Relaxed structures from a DFT study of Cl at the coincidence interface of Ir(111) with O-terminated α-quartz SiO2(0001)

They can include metastable forms and reference structures, such as a clean host or a free molecule. Learned potentials proposed many of the starting structures, and made any amorphous part.

A periodic cell (ClIr77O48Si20), relaxed in r2SCAN with the first 25 atoms held:
146
Lattice="9.5154 2.3545 0 -6.7967 7.0634 0 0.8996 0.0481 23.8872" pbc="T T T"
Ir -0.681 1.996 0.01
Ir 1.991 2.03 0.013
Ir 4.711 2.02 0.024
Ir 7.373 2.006 0.012
Ir -2.09 4.313 0.049
Ir -0.788 6.667 0.036
Ir 4.712 6.738 0.035
Ir 0.621 4.396 0.058
Si 3.661 5.939 20.969
Si 1.976 1.242 21.064
Si 6.921 3.018 21.11
Si -1.114 5.531 21.125
O 3.867 4.544 21.793
O -5.101 6.904 21.824
O 6.925 4.425 21.892
O 2.847 6.952 21.947
O -1.066 4.178 21.991
O 1.692 2.418 22.22
O -1.355 6.789 22.16
O 6.952 1.861 22.285
Ir 4.201 4.455 23.779
Ir -5.232 6.776 23.821
Ir 6.935 4.45 23.862
Ir -2.529 6.747 23.866
Ir 2.864 6.812 23.873
Ir 3.33 1.259 2.14
Ir 4.681 3.617 2.116
Ir 7.419 3.609 2.12
Ir -4.826 5.973 2.139
Ir 0.621 5.976 2.129
Ir 1.982 8.331 2.116
Ir 0.625 1.236 2.197
Ir -0.739 3.595 2.201
Ir 1.999 3.613 2.18
Ir -2.114 5.935 2.209
Ir 6.036 5.945 2.173
Ir 3.325 5.964 2.156
Ir -0.746 8.31 2.226
Ir -2.118 2.82 4.36
Ir 0.614 2.82 4.393
Ir 3.324 2.814 4.374
Ir 6.039 2.816 4.39
Ir 8.763 2.83 4.378
Ir -3.473 5.183 4.384
Ir -0.755 5.166 4.391
Ir 1.968 5.171 4.384
Ir 4.677 5.163 4.387
Ir -4.826 7.515 4.385
Ir -2.106 7.528 4.407
Ir 0.608 7.521 4.373
Ir 3.315 7.51 4.407
Ir -0.768 2.029 6.613
Ir 1.955 2.046 6.615
Ir 4.675 2.046 6.614
Ir 7.393 2.039 6.614
Ir -2.111 4.396 6.625
Ir 0.597 4.4 6.62
Ir 3.32 4.395 6.611
Ir 6.028 4.4 6.587
Ir 1.958 6.748 6.608
Ir -6.203 6.75 6.581
Ir -3.484 6.758 6.618
Ir -0.751 6.76 6.615
Ir 4.686 6.753 6.613
Ir 0.584 1.276 8.778
Ir -0.791 3.623 8.843
Ir 4.644 3.598 8.81
Ir 7.393 3.624 8.811
Ir -4.853 5.972 8.768
Ir 6.05 5.99 8.784
Ir 1.936 8.283 8.823
Ir 3.296 1.252 8.881
Ir 1.912 3.616 8.88
Ir 0.572 5.94 8.877
Ir 3.307 5.926 8.863
Ir -2.116 5.973 8.861
Ir -0.77 8.267 8.87
Ir 6.072 2.837 10.928
Ir 8.718 2.806 10.945
Ir 3.325 7.502 10.94
Ir 1.854 0.534 10.967
Ir 0.526 2.805 10.992
Ir 3.32 2.837 11.035
Ir 1.981 5.16 10.988
Ir 4.694 5.168 10.984
Ir -3.603 5.328 10.973
Ir 0.609 7.534 11.017
Ir -2.126 7.611 11.03
Ir -2.189 2.823 11.058
Cl -1.532 4.906 11.986
O 0.353 0.177 12.632
O 6 5.209 12.771
O 4.931 7.604 12.797
O -0.055 2.736 12.909
O 1.867 5.112 12.903
O 3.374 2.857 12.998
O 0.59 7.416 12.965
O -2.149 7.634 12.988
Si 0.006 1.35 13.749
Si 1.038 6.132 13.85
Si 5.58 6.471 13.788
Si 4.384 1.926 13.858
O 5.735 2.75 14.217
O -0.201 5.335 14.496
O 8.242 3.221 14.605
O 1.251 1.51 14.709
O -2.778 4.813 14.674
O 4.492 5.846 14.778
O 1.995 6.601 15.063
O 3.766 1.498 15.296
Si 6.85 2.902 15.377
Si -1.418 5.11 15.509
Si 3.269 5.955 15.811
Si 2.291 1.201 15.864
O -4.681 6.731 16.31
O 0.021 8.617 16.278
O -1.183 3.786 16.405
O 6.588 4.149 16.392
O 2.956 4.476 16.37
O -1.46 6.391 16.498
O 3.615 6.915 17.05
O 1.945 2.157 17.113
Si 7.401 5.198 17.329
Si -0.627 7.534 17.3
Si 4.052 8.378 17.532
Si 2.444 3.599 17.629
O 2.776 9.238 18.009
O 0.626 6.9 18.121
O 6.339 6.06 18.191
O 5.097 1.129 18.32
O -1.13 2.113 18.357
O 1.221 4.358 18.363
O 3.661 3.334 18.653
O -4.448 5.93 18.775
Si 9.18 3.298 19.099
Si 1.225 5.786 19.131
Si 4.444 2.141 19.4
Si -3.536 4.748 19.377
O 2.764 5.988 19.611
O 0.964 1.533 19.845
O -2.204 5.441 19.953
O 8.219 2.672 20.228
O 5.63 2.851 20.203
O 3.471 1.378 20.452
O 0.326 5.772 20.459
O 5.161 6.408 20.575

A periodic cell (ClIr77O48Si20), relaxed in r2SCAN with the first 25 atoms held:
146
Lattice="9.5154 2.3545 0 -6.7967 7.0634 0 0.8996 0.0481 23.8872" pbc="T T T"
Ir -0.681 1.996 0.01
Ir 1.991 2.03 0.013
Ir 4.711 2.02 0.024
Ir 7.373 2.006 0.012
Ir -2.09 4.313 0.049
Ir -0.788 6.667 0.036
Ir 4.712 6.738 0.035
Ir 0.621 4.396 0.058
Si 3.661 5.939 20.969
Si 1.976 1.242 21.064
Si 6.921 3.018 21.11
Si -1.114 5.531 21.125
O 3.867 4.544 21.793
O -5.101 6.904 21.824
O 6.925 4.425 21.892
O 2.847 6.952 21.947
O -1.066 4.178 21.991
O 1.692 2.418 22.22
O -1.355 6.789 22.16
O 6.952 1.861 22.285
Ir 4.201 4.455 23.779
Ir -5.232 6.776 23.821
Ir 6.935 4.45 23.862
Ir -2.529 6.747 23.866
Ir 2.864 6.812 23.873
Ir 3.343 1.25 2.137
Ir 4.696 3.608 2.126
Ir 7.428 3.605 2.117
Ir -4.807 5.962 2.136
Ir 0.631 5.965 2.124
Ir 1.998 8.313 2.118
Ir 0.635 1.225 2.191
Ir -0.73 3.583 2.2
Ir 2.011 3.603 2.183
Ir -2.101 5.923 2.21
Ir 6.053 5.93 2.179
Ir 3.336 5.953 2.151
Ir -0.73 8.302 2.231
Ir -2.078 2.79 4.378
Ir 0.646 2.792 4.393
Ir 3.351 2.793 4.368
Ir 6.061 2.786 4.404
Ir 8.791 2.797 4.361
Ir -0.724 5.146 4.381
Ir 1.996 5.148 4.39
Ir 4.702 5.15 4.399
Ir -3.447 5.162 4.387
Ir -4.812 7.497 4.379
Ir -2.081 7.506 4.403
Ir 0.641 7.504 4.38
Ir 3.353 7.496 4.401
Ir -0.732 2.015 6.61
Ir 1.998 2.005 6.629
Ir 4.722 2.013 6.611
Ir 7.441 2.017 6.61
Ir -2.084 4.356 6.618
Ir 0.64 4.357 6.614
Ir 3.359 4.355 6.626
Ir 6.071 4.373 6.59
Ir -6.157 6.718 6.605
Ir -3.434 6.713 6.619
Ir -0.708 6.726 6.597
Ir 1.999 6.707 6.608
Ir 4.717 6.713 6.606
Ir 0.642 1.203 8.818
Ir 3.365 1.216 8.838
Ir -0.728 3.559 8.815
Ir 4.722 3.562 8.799
Ir 7.457 3.571 8.807
Ir 0.663 5.914 8.822
Ir 6.12 5.933 8.842
Ir -4.805 5.966 8.79
Ir -2.085 5.951 8.834
Ir -0.702 8.25 8.842
Ir 2.027 8.259 8.846
Ir 1.986 3.521 8.906
Ir 3.357 5.889 8.864
Ir 6.142 2.78 10.93
Ir -0.745 5.148 10.939
Ir -3.468 5.265 10.916
Ir 3.419 7.48 10.949
Ir 8.774 2.718 10.954
Ir 0.476 2.802 11.043
Ir 3.501 2.832 11.018
Ir 2.016 5.136 11.018
Ir 4.774 5.128 10.954
Ir -1.999 7.489 11.025
Ir 0.671 7.464 11.029
Ir -2.128 2.865 11.277
Cl 2.014 1.232 11.859
O -4.68 5.387 12.635
O 5.912 5.332 12.79
O 9.157 2.495 12.855
O -0.687 2.738 12.871
O 3.757 3.089 12.95
O 1.975 5.114 12.963
O 0.661 7.412 12.99
O -2.067 7.661 12.983
Si 5.457 6.652 13.714
Si -0.354 1.415 13.842
Si 1.018 6.084 13.843
Si 4.468 1.952 13.851
O -0.302 5.26 14.298
O 5.795 2.692 14.397
O 1.066 1.731 14.52
O -2.867 5.013 14.521
O 4.369 6.073 14.724
O 3.601 1.52 15.146
O 8.182 3.427 15.058
O 1.814 6.501 15.188
Si -1.491 5.144 15.378
Si 6.761 2.949 15.646
Si 2.1 1.306 15.674
Si 3.208 6.014 15.838
O -4.913 6.837 16.139
O -1.377 3.798 16.269
O 3.064 4.511 16.402
O -1.41 6.411 16.388
O 6.817 1.599 16.506
O 6.36 4.179 16.628
O 1.848 2.232 16.965
O 3.554 7.001 17.056
Si 7.32 5.272 17.357
Si -0.641 7.468 17.356
Si 3.991 8.488 17.466
Si 2.463 3.582 17.584
O 9.525 2.266 18
O 0.61 6.82 18.148
O 6.324 6.195 18.209
O 1.242 4.317 18.344
O -1.126 2.238 18.35
O -1.745 8.038 18.392
O 3.65 3.209 18.602
O -4.441 6.061 18.668
Si 9.168 3.398 19.088
Si 1.235 5.721 19.143
Si 4.447 2.072 19.412
Si -3.579 4.883 19.368
O 2.769 5.933 19.611
O 0.984 1.571 19.833
O -2.237 5.523 19.982
O 8.227 2.749 20.22
O 5.643 2.815 20.178
O 3.483 1.365 20.503
O 0.336 5.708 20.469
O 5.117 6.514 20.549

A periodic cell (ClIr77O48Si20), relaxed in r2SCAN with the first 25 atoms held:
146
Lattice="9.5154 2.3545 0 -6.7967 7.0634 0 0.8996 0.0481 23.8872" pbc="T T T"
Ir -0.681 1.996 0.01
Ir 1.991 2.03 0.013
Ir 4.711 2.02 0.024
Ir 7.373 2.006 0.012
Ir -2.09 4.313 0.049
Ir -0.788 6.667 0.036
Ir 4.712 6.738 0.035
Ir 0.621 4.396 0.058
Si 3.661 5.939 20.969
Si 1.976 1.242 21.064
Si 6.921 3.018 21.11
Si -1.114 5.531 21.125
O 3.867 4.544 21.793
O -5.101 6.904 21.824
O 6.925 4.425 21.892
O 2.847 6.952 21.947
O -1.066 4.178 21.991
O 1.692 2.418 22.22
O -1.355 6.789 22.16
O 6.952 1.861 22.285
Ir 4.201 4.455 23.779
Ir -5.232 6.776 23.821
Ir 6.935 4.45 23.862
Ir -2.529 6.747 23.866
Ir 2.864 6.812 23.873
Ir 3.337 1.256 2.136
Ir 4.686 3.609 2.12
Ir 7.424 3.613 2.117
Ir -4.816 5.971 2.135
Ir 0.63 5.966 2.126
Ir 1.992 8.319 2.119
Ir 0.628 1.238 2.193
Ir -0.732 3.598 2.205
Ir 1.999 3.608 2.187
Ir -2.107 5.932 2.211
Ir 6.04 5.942 2.173
Ir 3.326 5.959 2.151
Ir -0.736 8.308 2.228
Ir -2.105 2.807 4.359
Ir 0.616 2.801 4.41
Ir 3.342 2.806 4.368
Ir 6.057 2.806 4.396
Ir 8.776 2.808 4.365
Ir -3.46 5.173 4.387
Ir -0.742 5.173 4.39
Ir 1.99 5.16 4.398
Ir 4.695 5.155 4.383
Ir -4.824 7.51 4.372
Ir -2.096 7.525 4.407
Ir 0.624 7.523 4.377
Ir 3.341 7.506 4.4
Ir -0.732 2.028 6.612
Ir 1.992 2.03 6.609
Ir 4.696 2.032 6.627
Ir 7.405 2.031 6.629
Ir -2.104 4.361 6.619
Ir 0.616 4.383 6.605
Ir 3.337 4.385 6.603
Ir 6.051 4.374 6.603
Ir -6.181 6.73 6.599
Ir -3.449 6.729 6.618
Ir -0.735 6.733 6.594
Ir 1.967 6.729 6.606
Ir 4.699 6.729 6.606
Ir -4.824 5.956 8.749
Ir 0.614 1.25 8.773
Ir -0.766 3.593 8.81
Ir 7.414 3.567 8.813
Ir 3.337 5.916 8.849
Ir 6.087 5.911 8.83
Ir -2.104 5.963 8.833
Ir 0.625 5.955 8.828
Ir 1.944 8.274 8.834
Ir 3.356 1.261 8.871
Ir 1.966 3.594 8.864
Ir 4.71 3.576 8.854
Ir -0.752 8.303 8.88
Ir 1.943 0.511 10.947
Ir 8.891 2.772 10.92
Ir -0.778 5.191 10.948
Ir 4.734 5.188 10.948
Ir 3.319 2.823 10.988
Ir 0.562 2.863 10.979
Ir 2.005 5.167 11
Ir -3.482 5.253 10.956
Ir -2.131 7.519 11.022
Ir 3.408 7.499 10.958
Ir 0.612 7.469 11.061
Ir -2.091 2.925 11.287
Cl 6.773 2.7 11.896
O 0.331 0.297 12.734
O 4.859 7.635 12.713
O -0.63 2.734 12.812
O 5.909 5.247 12.762
O 3.401 2.845 12.919
O 1.986 5.078 12.95
O 0.733 7.383 13.027
O -2.041 7.666 12.97
Si -0.244 1.428 13.766
Si 1.035 6.028 13.848
Si 5.473 6.524 13.75
Si 4.297 1.882 13.859
O -0.32 5.241 14.261
O 5.494 2.764 14.485
O -2.858 4.87 14.583
O 0.952 1.881 14.721
O 8.071 3.198 14.655
O 4.38 5.917 14.737
O 3.48 1.325 15.131
O 1.823 6.395 15.211
Si -1.463 5.096 15.384
Si 6.723 2.896 15.502
Si 2.012 1.244 15.753
Si 3.214 5.878 15.841
O -5.106 6.764 16.103
O -1.256 3.773 16.293
O 3.041 4.369 16.382
O -1.418 6.376 16.379
O 0.021 8.612 16.378
O 6.512 4.152 16.501
O 1.908 2.097 17.112
O 3.577 6.851 17.067
Si 7.419 5.208 17.328
Si -0.637 7.464 17.306
Si 3.966 8.355 17.462
Si 2.456 3.521 17.631
O 0.603 6.819 18.122
O 2.725 9.143 18.108
O 6.414 6.068 18.238
O -1.035 2.118 18.275
O 1.238 4.308 18.34
O -1.73 8.078 18.336
O -4.362 5.966 18.558
O 3.656 3.241 18.661
Si 9.198 3.305 19.098
Si 1.228 5.724 19.129
Si -3.536 4.811 19.335
Si 4.455 2.063 19.409
O 2.756 5.938 19.616
O 0.998 1.534 19.821
O -2.229 5.501 19.972
O 8.236 2.742 20.248
O 5.654 2.794 20.176
O 3.488 1.341 20.491
O 0.329 5.718 20.455
O 5.114 6.497 20.517

A periodic cell (ClIr77O48Si20), relaxed in r2SCAN with the first 25 atoms held:
146
Lattice="9.5154 2.3545 0 -6.7967 7.0634 0 0.8996 0.0481 23.8872" pbc="T T T"
Ir -0.681 1.996 0.01
Ir 1.991 2.03 0.013
Ir 4.711 2.02 0.024
Ir 7.373 2.006 0.012
Ir -2.09 4.313 0.049
Ir -0.788 6.667 0.036
Ir 4.712 6.738 0.035
Ir 0.621 4.396 0.058
Si 3.661 5.939 20.969
Si 1.976 1.242 21.064
Si 6.921 3.018 21.11
Si -1.114 5.531 21.125
O 3.867 4.544 21.793
O -5.101 6.904 21.824
O 6.925 4.425 21.892
O 2.847 6.952 21.947
O -1.066 4.178 21.991
O 1.692 2.418 22.22
O -1.355 6.789 22.16
O 6.952 1.861 22.285
Ir 4.201 4.455 23.779
Ir -5.232 6.776 23.821
Ir 6.935 4.45 23.862
Ir -2.529 6.747 23.866
Ir 2.864 6.812 23.873
Ir 3.326 1.268 2.139
Ir 4.679 3.616 2.122
Ir 7.41 3.611 2.12
Ir -4.826 5.976 2.14
Ir 0.615 5.977 2.128
Ir 1.977 8.325 2.117
Ir 0.615 1.239 2.191
Ir -0.746 3.595 2.202
Ir 1.994 3.612 2.184
Ir -2.118 5.941 2.209
Ir 6.03 5.949 2.174
Ir 3.319 5.965 2.155
Ir -0.759 8.312 2.236
Ir 1.945 0.461 4.373
Ir -2.128 2.822 4.366
Ir 0.601 2.82 4.401
Ir 3.31 2.829 4.39
Ir 6.038 2.814 4.403
Ir 8.754 2.824 4.363
Ir -3.491 5.185 4.39
Ir -0.77 5.168 4.386
Ir 1.958 5.18 4.377
Ir 4.666 5.17 4.384
Ir -2.131 7.529 4.421
Ir 0.6 7.524 4.377
Ir 3.31 7.52 4.405
Ir -0.781 2.045 6.626
Ir 1.943 2.04 6.623
Ir 4.661 2.057 6.61
Ir 7.373 2.055 6.605
Ir -2.144 4.395 6.62
Ir 0.585 4.408 6.605
Ir 3.305 4.389 6.617
Ir 6.004 4.41 6.585
Ir -6.213 6.745 6.602
Ir -3.484 6.758 6.617
Ir -0.767 6.773 6.608
Ir 1.943 6.751 6.624
Ir 4.657 6.759 6.63
Ir 0.569 1.247 8.792
Ir -0.809 3.612 8.818
Ir 4.623 3.615 8.833
Ir 7.366 3.623 8.806
Ir -4.902 5.963 8.838
Ir -2.153 5.996 8.823
Ir 0.586 5.991 8.828
Ir 5.994 6.008 8.82
Ir 1.931 8.302 8.837
Ir 3.269 1.262 8.881
Ir 1.906 3.605 8.879
Ir 3.274 5.95 8.852
Ir -0.799 8.315 8.852
Ir 6.028 2.848 10.931
Ir 8.699 2.813 10.913
Ir -0.857 5.19 10.946
Ir 1.849 0.524 10.969
Ir 0.477 2.841 11.001
Ir 3.294 2.832 11.031
Ir -2.201 2.901 11.022
Ir 1.828 5.13 11.032
Ir 4.719 5.177 11.044
Ir -3.532 5.276 10.96
Ir -2.149 7.567 11.033
Ir 0.524 7.563 11.041
Cl 3.247 6.815 11.871
O 0.419 0.115 12.549
O 6.115 5.238 12.823
O -0.309 2.623 12.868
O -3.917 5.435 12.871
O 3.416 2.876 12.985
O 1.592 4.907 12.959
O 0.646 7.433 13
O -2.124 7.639 12.99
Si 0.002 1.256 13.691
Si 0.884 6.061 13.846
Si 5.699 6.493 13.844
Si 4.412 1.93 13.852
O 5.763 2.755 14.217
O -0.497 5.398 14.347
O 1.278 1.564 14.585
O 8.321 3.034 14.605
O 4.342 5.993 14.559
O -2.866 4.621 15.044
O 1.803 6.396 15.134
O 3.769 1.499 15.278
Si 6.896 2.87 15.366
Si -1.426 5.076 15.608
Si 3.235 5.938 15.726
Si 2.266 1.24 15.793
O -4.753 6.779 16.244
O 6.7 4.174 16.32
O 3.121 4.443 16.33
O 0 8.619 16.303
O -1.004 3.775 16.477
O -1.416 6.358 16.585
O 3.592 6.928 16.94
O 1.921 2.208 17.034
Si -2.029 2.836 17.317
Si -0.621 7.548 17.345
Si 4.047 8.368 17.47
Si 2.481 3.622 17.572
O 2.778 9.193 18.026
O 6.405 6.046 18.167
O 0.639 6.976 18.189
O 5.075 1.136 18.335
O 1.263 4.435 18.255
O -1.122 2.064 18.378
O 3.628 3.321 18.664
O -4.415 5.894 18.679
Si 9.192 3.254 19.112
Si 1.238 5.803 19.121
Si -3.519 4.732 19.34
Si 4.434 2.149 19.414
O 2.77 5.993 19.611
O 0.982 1.512 19.831
O -2.216 5.448 19.962
O 5.634 2.865 20.194
O 8.233 2.653 20.255
O 0.329 5.717 20.444
O 3.48 1.385 20.48
O 5.155 6.404 20.534

A periodic cell (ClIr77O48Si20), relaxed in r2SCAN with the first 25 atoms held:
146
Lattice="9.5154 2.3545 0 -6.7967 7.0634 0 0.8996 0.0481 23.8872" pbc="T T T"
Ir -0.681 1.996 0.01
Ir 1.991 2.03 0.013
Ir 4.711 2.02 0.024
Ir 7.373 2.006 0.012
Ir -2.09 4.313 0.049
Ir -0.788 6.667 0.036
Ir 4.712 6.738 0.035
Ir 0.621 4.396 0.058
Si 3.661 5.939 20.969
Si 1.976 1.242 21.064
Si 6.921 3.018 21.11
Si -1.114 5.531 21.125
O 3.867 4.544 21.793
O -5.101 6.904 21.824
O 6.925 4.425 21.892
O 2.847 6.952 21.947
O -1.066 4.178 21.991
O 1.692 2.418 22.22
O -1.355 6.789 22.16
O 6.952 1.861 22.285
Ir 4.201 4.455 23.779
Ir -5.232 6.776 23.821
Ir 6.935 4.45 23.862
Ir -2.529 6.747 23.866
Ir 2.864 6.812 23.873
Ir 3.327 1.258 2.138
Ir 4.678 3.616 2.117
Ir 7.412 3.613 2.12
Ir -4.824 5.973 2.138
Ir 0.61 5.974 2.131
Ir 1.978 8.323 2.119
Ir 0.615 1.238 2.191
Ir -0.744 3.596 2.202
Ir 1.992 3.611 2.184
Ir -2.117 5.94 2.209
Ir 6.031 5.946 2.174
Ir 3.318 5.961 2.159
Ir -0.749 8.309 2.23
Ir 1.945 0.456 4.374
Ir -2.131 2.812 4.367
Ir 0.601 2.813 4.405
Ir 3.311 2.812 4.37
Ir 6.029 2.817 4.385
Ir 8.752 2.821 4.371
Ir -3.489 5.184 4.384
Ir -0.775 5.16 4.394
Ir 1.96 5.172 4.384
Ir 4.666 5.164 4.397
Ir -2.121 7.54 4.415
Ir 0.608 7.519 4.388
Ir 3.313 7.519 4.395
Ir -0.786 2.041 6.634
Ir 1.943 2.039 6.622
Ir 4.661 2.035 6.609
Ir 7.374 2.048 6.617
Ir -2.132 4.388 6.597
Ir 0.584 4.399 6.61
Ir 3.305 4.389 6.621
Ir 6.008 4.399 6.604
Ir -6.216 6.744 6.598
Ir -3.49 6.746 6.624
Ir 1.934 6.746 6.614
Ir 4.666 6.742 6.618
Ir -0.767 6.76 6.585
Ir 0.567 1.278 8.789
Ir -0.809 3.604 8.835
Ir 4.63 3.606 8.797
Ir -4.874 5.958 8.776
Ir -2.148 5.978 8.819
Ir 0.562 5.97 8.82
Ir 5.991 5.961 8.843
Ir 1.923 8.302 8.833
Ir 3.273 1.259 8.889
Ir 1.93 3.627 8.879
Ir 7.353 3.64 8.856
Ir 3.301 5.93 8.868
Ir -0.792 8.303 8.864
Ir -0.844 5.191 10.949
Ir -3.534 5.255 10.926
Ir 3.313 7.51 10.915
Ir 1.854 0.507 10.976
Ir 0.464 2.847 11.026
Ir 6.029 2.818 10.971
Ir 8.718 2.817 10.957
Ir 1.877 5.2 10.969
Ir -2.146 7.521 11.049
Ir 0.576 7.546 11.039
Ir 3.194 2.775 11.095
Ir -2.233 2.9 11.076
Cl 4.675 4.453 11.889
O 0.4 0.155 12.624
O 5.007 7.345 12.648
O 1.973 5.189 12.883
O 0.128 2.731 12.965
O 0.719 7.521 13.009
O -2.076 7.573 13.013
O 3.138 2.565 13.063
O 6.864 5.491 13.052
Si 0.021 1.32 13.759
Si 1.136 6.194 13.848
Si 5.862 6.535 13.807
Si 4.334 1.833 13.884
O 5.627 2.77 14.223
O -0.146 5.414 14.438
O 8.175 3.214 14.487
O -2.764 5.207 14.685
O 1.165 1.337 14.844
O 4.738 5.885 14.78
O 2.157 6.574 15.039
O 3.764 1.417 15.335
Si 6.814 2.941 15.32
Si -1.357 5.231 15.483
Si 3.459 5.948 15.766
Si 2.297 1.173 15.938
O 6.844 1.608 16.248
O -1.229 3.83 16.287
O 3.151 4.457 16.315
O 6.596 4.182 16.353
O -4.574 6.733 16.47
O -1.309 6.42 16.564
O 3.691 6.898 17.045
O 1.972 2.232 17.107
Si 7.422 5.237 17.271
Si -0.575 7.634 17.327
Si 2.506 3.675 17.58
Si 4.066 8.354 17.595
O 2.78 9.232 18.01
O 1.267 4.515 18.199
O 6.382 6.08 18.187
O 0.665 7.076 18.218
O 5.087 1.222 18.285
O -1.07 2.147 18.268
O 3.632 3.401 18.704
O -4.509 5.886 18.89
Si 9.184 3.326 19.066
Si 1.24 5.858 19.109
Si 4.426 2.184 19.404
Si -3.531 4.721 19.404
O 2.773 6.022 19.615
O 0.957 1.544 19.849
O -2.218 5.452 19.972
O 8.196 2.72 20.186
O 5.612 2.858 20.232
O 3.465 1.382 20.44
O 0.322 5.725 20.424
O 5.188 6.344 20.595

A periodic cell (ClIr78O48Si20), relaxed in r2SCAN with the first 25 atoms held:
147
Lattice="9.5154 2.3545 0 -6.7967 7.0634 0 0.8996 0.0481 23.8872" pbc="T T T"
Ir -0.681 1.996 0.01
Ir 1.991 2.03 0.013
Ir 4.711 2.02 0.024
Ir 7.373 2.006 0.012
Ir -2.09 4.313 0.049
Ir -0.788 6.667 0.036
Ir 4.712 6.738 0.035
Ir 0.621 4.396 0.058
Si 3.661 5.939 20.969
Si 1.976 1.242 21.064
Si 6.921 3.018 21.11
Si -1.114 5.531 21.125
O 3.867 4.544 21.793
O -5.101 6.904 21.824
O 6.925 4.425 21.892
O 2.847 6.952 21.947
O -1.066 4.178 21.991
O 1.692 2.418 22.22
O -1.355 6.789 22.16
O 6.952 1.861 22.285
Ir 4.201 4.455 23.779
Ir -5.232 6.776 23.821
Ir 6.935 4.45 23.862
Ir -2.529 6.747 23.866
Ir 2.864 6.812 23.873
Ir 3.343 1.242 2.131
Ir 4.697 3.601 2.123
Ir 7.43 3.601 2.115
Ir -4.81 5.96 2.135
Ir 0.636 5.963 2.125
Ir 1.996 8.31 2.117
Ir 0.635 1.222 2.19
Ir -0.727 3.58 2.197
Ir 2.014 3.599 2.182
Ir -2.099 5.923 2.209
Ir 6.055 5.928 2.178
Ir 3.335 5.951 2.151
Ir -0.73 8.293 2.218
Ir -2.083 2.785 4.366
Ir 0.644 2.783 4.395
Ir 3.353 2.782 4.369
Ir 6.071 2.785 4.382
Ir 8.796 2.788 4.369
Ir -0.723 5.138 4.374
Ir 1.996 5.14 4.387
Ir 4.706 5.131 4.381
Ir -3.444 5.152 4.384
Ir -4.809 7.489 4.373
Ir -2.079 7.497 4.4
Ir 0.642 7.5 4.38
Ir 3.358 7.485 4.401
Ir -0.723 1.993 6.614
Ir 2.003 1.996 6.615
Ir 4.721 1.997 6.589
Ir 7.435 2.007 6.61
Ir -2.07 4.34 6.615
Ir 0.639 4.349 6.6
Ir 3.369 4.345 6.61
Ir 6.076 4.348 6.602
Ir -6.159 6.709 6.599
Ir -3.429 6.703 6.619
Ir -0.71 6.717 6.59
Ir 1.998 6.696 6.607
Ir 4.723 6.705 6.59
Ir 0.641 1.2 8.846
Ir 3.373 1.217 8.846
Ir -0.735 3.539 8.818
Ir 4.712 3.559 8.834
Ir 7.457 3.565 8.835
Ir -4.799 5.92 8.765
Ir -2.083 5.918 8.842
Ir 0.637 5.909 8.817
Ir 3.338 5.888 8.809
Ir 6.099 5.91 8.77
Ir -0.716 8.246 8.843
Ir 2 8.249 8.849
Ir 1.987 3.544 8.863
Ir 6.092 2.787 10.947
Ir -3.396 5.103 10.94
Ir -0.753 5.128 10.945
Ir 4.799 5.114 10.934
Ir 3.367 7.464 10.921
Ir 8.804 2.725 10.978
Ir 0.624 2.763 10.998
Ir 3.368 2.793 10.998
Ir 2.003 5.114 10.984
Ir -4.77 7.434 10.962
Ir -2.035 7.505 11.043
Ir 0.644 7.456 11.022
Ir -2.071 2.767 11.43
O 4.865 6.665 12.485
O -0.425 2.803 12.786
O 8.891 2.606 12.903
O 3.465 2.873 12.937
O 1.942 5.056 12.923
O 0.676 7.37 12.975
O -1.967 7.676 13.007
Cl -4.682 6.954 13.158
O 6.654 5.062 13.282
Si 1.064 6.059 13.846
Si -0.392 1.512 13.893
Si 4.38 1.92 13.876
Si 5.723 6.248 13.869
O 5.668 2.753 14.395
O -0.246 5.291 14.417
O -2.879 5.048 14.553
O 0.965 1.898 14.669
O 4.591 5.763 14.886
O 8.139 3.455 15.098
O 2.016 6.497 15.076
O 3.555 1.535 15.216
Si -1.498 5.147 15.425
Si 6.698 2.949 15.615
Si 2.041 1.339 15.736
Si 3.307 5.916 15.851
O -4.992 6.852 16.133
O -1.423 3.769 16.274
O 2.978 4.459 16.443
O -0.02 8.616 16.412
O -1.463 6.386 16.463
O 6.319 4.128 16.67
O 3.627 6.94 17.044
O 1.836 2.179 17.093
Si 7.31 5.215 17.367
Si -0.658 7.479 17.355
Si 3.999 8.443 17.46
Si 2.413 3.565 17.662
O 0.606 6.84 18.141
O 2.725 9.224 18.055
O -1.097 2.17 18.305
O 6.343 6.117 18.271
O 1.193 4.32 18.4
O -1.737 8.092 18.39
O -4.394 6.035 18.627
O 3.618 3.247 18.677
Si 9.178 3.348 19.085
Si 1.223 5.749 19.154
Si 4.439 2.092 19.432
Si -3.565 4.862 19.369
O 2.766 5.949 19.61
O 0.983 1.548 19.831
O -2.226 5.519 19.975
O 8.224 2.737 20.228
O 5.635 2.833 20.195
O 3.488 1.354 20.514
O 0.337 5.755 20.488
O 5.113 6.531 20.563
